Relaxed structures from a DFT study of the fcc Ir(111) / C11b WSi2(110) junction

They can include metastable forms and reference structures, such as a clean host or a free molecule. Learned potentials proposed many of the starting structures, and made any amorphous part.

The stack (15 Ir, 10 Si and 5 W atoms), relaxed in r2SCAN under constraints:
30
Lattice="4.6119 0 0 -2.3196 4.0018 0 0 0 34" pbc="T T F"
Ir 0.768 1.327 6.5
Ir -1.542 2.661 6.5
Ir 0.759 3.995 6.5
Ir -0.77 1.328 8.743
Ir 1.531 2.662 8.743
Ir -0.779 3.996 8.743
Ir 2.303 1.328 10.975
Ir -0.004 2.661 10.973
Ir -2.314 3.992 10.952
Ir 3.085 0.01 13.201
Ir 0.75 1.33 13.199
Ir -1.537 2.653 13.216
Ir 1.531 0.031 15.407
Ir 1.509 2.69 15.404
Ir -0.792 1.371 15.816
Si 2.633 0.687 17.765
Si 0.389 2.06 17.766
W -1.958 3.38 17.801
Si 1.501 0.032 20.041
W -0.794 1.372 20.045
Si 1.521 2.716 20.041
Si 2.681 0.716 22.29
Si 0.34 2.032 22.29
W -1.955 3.374 22.293
Si 1.499 0.031 24.543
W -0.796 1.374 24.543
Si 1.521 2.717 24.543
Si 2.681 0.716 26.798
Si 0.339 2.032 26.798
W -1.956 3.375 26.798

The stack (15 Ir, 10 Si and 5 W atoms), relaxed in r2SCAN under constraints:
30
Lattice="4.6119 0 0 -2.3196 4.0018 0 0 0 34" pbc="T T F"
Ir 0.768 1.327 6.5
Ir -1.542 2.661 6.5
Ir 0.759 3.995 6.5
Ir -0.77 1.328 8.743
Ir 1.531 2.662 8.743
Ir -0.779 3.996 8.743
Ir 2.303 1.326 10.979
Ir -0.014 2.664 10.95
Ir -2.318 4 10.972
Ir 0.768 1.343 13.197
Ir 3.051 2.665 13.222
Ir 0.76 3.982 13.193
Ir 1.576 0.017 15.408
Ir -0.742 1.33 15.408
Ir 1.573 2.672 15.827
Si 3.866 0.091 17.707
Si 1.629 1.255 17.706
W -0.718 2.677 17.758
W 0.442 0.673 19.954
Si 2.752 2.02 19.96
Si 0.424 3.327 19.959
Si 3.918 0.017 22.219
Si 1.576 1.329 22.219
W -0.719 2.674 22.213
W 0.442 0.673 24.467
Si 2.759 2.017 24.467
Si 0.417 3.332 24.467
Si 3.919 0.016 26.723
Si 1.577 1.331 26.723
W -0.718 2.674 26.723

The stack (15 Ir, 10 Si and 5 W atoms), relaxed in r2SCAN under constraints:
30
Lattice="4.6119 0 0 -2.3196 4.0018 0 0 0 34" pbc="T T F"
Ir 0.768 1.327 6.5
Ir -1.542 2.661 6.5
Ir 0.759 3.995 6.5
Ir -0.77 1.328 8.743
Ir 1.531 2.662 8.743
Ir -0.779 3.996 8.743
Ir 2.302 1.327 10.958
Ir -0.009 2.654 10.959
Ir 2.29 3.991 10.958
Ir 3.065 0.022 13.188
Ir 0.789 1.335 13.186
Ir 3.065 2.655 13.241
Ir 0.036 0.062 15.432
Ir 0.057 2.715 15.432
Ir 2.356 1.402 15.847
Si 3.58 0.672 17.719
Si 1.154 2.16 17.718
W -1.095 3.417 17.767
Si 2.354 0.086 19.97
W 0.06 1.419 19.964
Si 2.378 2.752 19.971
Si 3.538 0.76 22.23
Si 1.194 2.077 22.23
W -1.099 3.419 22.223
Si 2.356 0.075 24.478
W 0.061 1.418 24.478
Si 2.378 2.761 24.478
Si 3.538 0.76 26.734
Si 1.196 2.076 26.734
W -1.099 3.419 26.734

The stack (15 Ir, 10 Si and 5 W atoms), relaxed in r2SCAN under constraints:
30
Lattice="4.6119 0 0 -2.3196 4.0018 0 0 0 34" pbc="T T F"
Ir 0.768 1.327 6.5
Ir -1.542 2.661 6.5
Ir 0.759 3.995 6.5
Ir -0.77 1.328 8.743
Ir 1.531 2.662 8.743
Ir -0.779 3.996 8.743
Ir 2.302 1.329 10.967
Ir -0.005 2.663 10.962
Ir 2.293 3.994 10.963
Ir 0.76 1.333 13.206
Ir -1.544 2.668 13.205
Ir 0.758 3.997 13.187
Ir 1.522 2.681 15.447
Ir 1.564 0.012 15.516
Ir 3.819 1.318 15.529
Si 0.784 1.268 17.568
Si -1.513 2.613 17.568
W 0.819 3.872 17.769
Si 4.259 0.587 19.918
W 1.948 1.925 19.933
Si -0.359 3.257 19.92
Si 0.816 1.259 22.164
Si 3.089 2.576 22.164
W 0.793 3.918 22.182
Si 4.247 0.574 24.425
W 1.953 1.917 24.425
Si -0.342 3.26 24.425
Si 0.818 1.259 26.68
Si 3.088 2.575 26.68
W 0.793 3.918 26.68

The stack (15 Ir, 10 Si and 5 W atoms), relaxed in r2SCAN under constraints:
30
Lattice="4.6119 0 0 -2.3196 4.0018 0 0 0 34" pbc="T T F"
Ir 0.768 1.327 6.5
Ir -1.542 2.661 6.5
Ir 0.759 3.995 6.5
Ir -0.77 1.328 8.743
Ir 1.531 2.662 8.743
Ir -0.779 3.996 8.743
Ir 2.303 1.326 10.979
Ir -0.003 2.663 10.971
Ir -2.312 3.988 10.952
Ir 3.082 0.006 13.196
Ir 0.75 1.328 13.194
Ir 3.073 2.65 13.22
Ir 1.527 0.039 15.41
Ir 1.511 2.693 15.409
Ir -0.794 1.37 15.82
Si 2.563 0.728 17.692
Si 0.437 2.08 17.691
W -1.96 3.41 17.778
Si 0.295 0.765 19.902
Si 2.701 2.039 19.905
W 0.339 3.402 19.896
Si 3.795 0.055 22.136
W 1.499 1.4 22.117
Si -0.797 2.744 22.137
Si 0.365 0.741 24.379
Si 2.634 2.056 24.379
W 0.34 3.399 24.379
Si 3.794 0.055 26.635
W 1.499 1.398 26.635
Si -0.795 2.742 26.635

The stack (15 Ir, 10 Si and 5 W atoms), relaxed in r2SCAN under constraints:
30
Lattice="4.6119 0 0 -2.3196 4.0018 0 0 0 34" pbc="T T F"
Ir 0.768 1.327 6.5
Ir -1.542 2.661 6.5
Ir 0.759 3.995 6.5
Ir -0.77 1.328 8.743
Ir 1.531 2.662 8.743
Ir -0.779 3.996 8.743
Ir 2.302 1.324 10.968
Ir -0.007 2.662 10.963
Ir 2.295 3.995 10.964
Ir 0.761 1.333 13.203
Ir -1.545 2.669 13.19
Ir 0.758 3.994 13.204
Ir 3.822 1.351 15.518
Ir 1.559 2.661 15.544
Ir -0.781 3.993 15.451
Si 3.147 0.036 17.529
Si 0.811 1.384 17.532
W -1.432 2.786 17.793
W 2.005 0.746 19.826
Si -0.278 2.001 19.84
Si 1.961 3.485 19.838
W 0.845 2.742 22.048
Si 0.869 0.079 22.054
Si 3.141 1.402 22.055
W 2.005 0.741 24.306
Si -0.29 2.084 24.306
Si 1.98 3.4 24.306
Si 0.87 0.083 26.562
Si 3.14 1.399 26.562
W 0.845 2.742 26.562

One of the parted halves (15 Ir atoms), relaxed in r2SCAN with the first 6 atoms held:
15
Lattice="4.6119 0 0 -2.3196 4.0018 0 0 0 34" pbc="T T F"
Ir 0.768 1.327 6.5
Ir -1.542 2.661 6.5
Ir 0.759 3.995 6.5
Ir -0.77 1.328 8.743
Ir 1.531 2.662 8.743
Ir -0.779 3.996 8.743
Ir 2.307 1.329 10.975
Ir -0.004 2.663 10.976
Ir -2.314 3.997 10.976
Ir 0.77 1.328 13.214
Ir -1.541 2.662 13.215
Ir 0.761 3.996 13.215
Ir 1.544 0 15.417
Ir -0.766 1.334 15.417
Ir 1.535 2.668 15.417

One of the parted halves (10 Si and 5 W atoms), relaxed in r2SCAN with the first 6 atoms held:
15
Lattice="4.6119 0 0 -2.3196 4.0018 0 0 0 34" pbc="T T F"
W 0.442 0.673 24.467
Si 2.759 2.017 24.467
Si 0.417 3.332 24.467
Si 3.919 0.016 26.723
Si 1.577 1.331 26.723
W -0.718 2.674 26.723
Si 3.956 0.038 17.672
Si 1.54 1.311 17.671
W -0.718 2.676 17.832
Si 2.755 2.015 19.937
Si 0.421 3.336 19.936
W 0.442 0.675 19.993
Si 3.91 0.011 22.211
Si 1.586 1.337 22.211
W -0.718 2.675 22.226
